Relaxed crystal structures

LiMn2N2 (R-3m), relaxed in r2SCAN:
{"group": "R-3m", "cell": {"a": 2.854, "c": 20.864}, "sites": [["Li", "3a", 0, 0, 0], ["Mn", "6c", 0, 0, 0.2221], ["N", "6c", 0, 0, 0.4027]]}
